Relaxed surfaces of Hf3Zr5N8 (R-3m)

Miller indices refer to the conventional cell with roughly a = 6.5 Å, c = 16.0 Å. A slab's termination, or an adsorbate's site, needn't be the most stable one. Unless it was free, the lattice is the bulk crystal's, which may come from another functional.

A (01-12) slab (6 Hf, 16 N and 10 Zr atoms), relaxed in r2SCAN with the first 16 atoms held:
32
Lattice="6.4491 0 0 0 6.462 0 0 0 21.9165" pbc="T T F"
N 1.638 1.594 6.185
N 4.811 1.594 6.185
N 1.638 4.882 6.296
N 4.811 4.882 6.296
Zr 0 0.049 6.39
Hf 3.225 0.035 6.402
Zr 0 3.2 6.407
Zr 3.225 3.209 6.393
N 3.225 6.433 8.533
Zr 1.612 1.635 8.567
Zr 4.837 1.635 8.567
N 0 3.299 8.602
N 3.225 3.3 8.568
Hf 1.612 4.866 8.567
Hf 4.837 4.866 8.567
N 0 6.432 8.567
Hf 0 3.287 10.819
Zr 3.225 3.305 10.849
N 1.576 4.848 10.809
N 4.873 4.848 10.809
Zr 0 0.009 10.851
N 1.59 1.682 10.939
N 4.859 1.682 10.939
Zr 3.225 6.46 10.872
Hf 1.62 1.651 13.038
Hf 4.829 1.651 13.038
Zr 1.637 4.915 13.016
Zr 4.812 4.915 13.016
N 0 3.229 13.117
N 0 0.109 13.205
N 3.225 0.113 13.244
N 3.225 3.224 13.198

A (01-12) slab (6 Hf, 16 N and 10 Zr atoms), relaxed in r2SCAN with the first 16 atoms held:
32
Lattice="6.4491 0 0 0 6.462 0 0 0 21.9165" pbc="T T F"
N 0 0.092 6.217
N 3.225 0.09 6.192
N 3.225 3.215 6.222
N 0 3.217 6.296
Hf 1.623 1.636 6.399
Hf 4.827 1.636 6.399
Zr 1.633 4.9 6.405
Zr 4.816 4.9 6.405
N 1.588 1.666 8.532
N 4.861 1.666 8.532
Zr 0 0.026 8.567
Zr 3.225 0.026 8.567
Hf 0 3.257 8.567
Zr 3.225 3.257 8.567
N 1.588 4.847 8.602
N 4.861 4.847 8.602
N 0 3.309 10.812
Hf 1.604 4.844 10.815
Hf 4.845 4.844 10.815
Zr 1.591 1.643 10.868
Zr 4.859 1.643 10.868
N 3.225 3.296 10.877
N 0 6.407 10.884
N 3.225 6.422 10.933
Zr 0 0.04 13.04
Hf 3.225 0.016 13.032
Zr 0 3.186 13.013
Zr 3.225 3.201 13.034
N 1.638 4.873 13.116
N 4.811 4.873 13.116
N 1.643 1.579 13.244
N 4.807 1.579 13.244

A (01-12) slab with OH added as an adsorbate (1 H, 6 Hf, 16 N, 1 O and 10 Zr atoms), relaxed in r2SCAN with the first 16 atoms held:
34
Lattice="6.4491 0 0 0 6.462 0 0 0 21.9165" pbc="T T F"
N 0 0.092 6.217
N 3.225 0.09 6.192
N 3.225 3.215 6.222
N 0 3.217 6.296
Hf 1.623 1.636 6.399
Hf 4.827 1.636 6.399
Zr 1.633 4.9 6.405
Zr 4.816 4.9 6.405
N 1.588 1.666 8.532
N 4.861 1.666 8.532
Zr 0 0.026 8.567
Zr 3.225 0.026 8.567
Hf 0 3.257 8.567
Zr 3.225 3.257 8.567
N 1.588 4.847 8.602
N 4.861 4.847 8.602
Zr 4.841 1.621 10.839
Hf 1.628 4.876 10.816
Hf 4.822 4.876 10.817
Zr 1.608 1.622 10.85
N 3.226 3.292 10.882
N 6.448 3.306 10.854
N 0 6.41 10.879
N 3.225 6.432 10.944
Zr 0 0.039 13.03
Zr 0.002 3.212 13.003
Zr 3.225 3.212 13.032
N 1.618 4.861 13.07
N 4.829 4.863 13.074
N 1.642 1.599 13.189
N 4.812 1.605 13.161
Hf 3.226 0.007 13.338
O 3.274 6.314 15.314
H 2.865 0.291 16.056

A (01-12) slab with OH added as an adsorbate (1 H, 6 Hf, 16 N, 1 O and 10 Zr atoms), relaxed in r2SCAN with the first 16 atoms held:
34
Lattice="6.4491 0 0 0 6.462 0 0 0 21.9165" pbc="T T F"
N 1.638 1.594 6.185
N 4.811 1.594 6.185
N 1.638 4.882 6.296
N 4.811 4.882 6.296
Zr 0 0.049 6.39
Hf 3.225 0.035 6.402
Zr 0 3.2 6.407
Zr 3.225 3.209 6.393
N 3.225 6.433 8.533
Zr 1.612 1.635 8.567
Zr 4.837 1.635 8.567
N 0 3.299 8.602
N 3.225 3.3 8.568
Hf 1.612 4.866 8.567
Hf 4.837 4.866 8.567
N 0 6.432 8.567
Zr 0.039 0.03 10.836
Zr 3.194 0.013 10.848
Hf 0.033 3.258 10.822
Zr 3.198 3.286 10.842
N 1.572 4.846 10.815
N 1.595 1.677 10.943
N 4.859 1.673 10.933
N 4.879 4.856 10.858
Hf 4.83 1.65 13.024
Zr 1.644 4.907 13.012
Zr 4.82 4.896 13.008
N 6.438 0.088 13.147
N 6.432 3.24 13.076
N 3.245 0.098 13.168
N 3.249 3.226 13.153
Hf 1.62 1.658 13.355
O 1.605 1.73 15.329
H 1.022 1.447 16.029

A (01-12) slab with OH added as an adsorbate (1 H, 6 Hf, 16 N, 1 O and 10 Zr atoms), relaxed in r2SCAN with the first 16 atoms held:
34
Lattice="6.4491 0 0 0 6.462 0 0 0 21.9165" pbc="T T F"
N 0 0.092 6.217
N 3.225 0.09 6.192
N 3.225 3.215 6.222
N 0 3.217 6.296
Hf 1.623 1.636 6.399
Hf 4.827 1.636 6.399
Zr 1.633 4.9 6.405
Zr 4.816 4.9 6.405
N 1.588 1.666 8.532
N 4.861 1.666 8.532
Zr 0 0.026 8.567
Zr 3.225 0.026 8.567
Hf 0 3.257 8.567
Zr 3.225 3.257 8.567
N 1.588 4.847 8.602
N 4.861 4.847 8.602
Zr 1.581 1.657 10.818
Zr 4.87 1.659 10.826
Hf 1.589 4.837 10.803
Hf 4.86 4.838 10.802
N 0.001 3.304 10.911
N 3.225 3.3 10.877
N 0.001 6.419 10.881
N 3.225 6.437 10.949
Zr 0 0.048 13.026
Hf 3.225 0.017 13.014
Zr 3.225 3.222 13.024
N 1.643 1.599 13.145
N 1.648 4.894 13.082
N 4.802 4.896 13.075
N 4.809 1.601 13.165
Zr 0.001 3.239 13.329
O 0.017 3.342 15.318
H 6.068 2.963 16.098
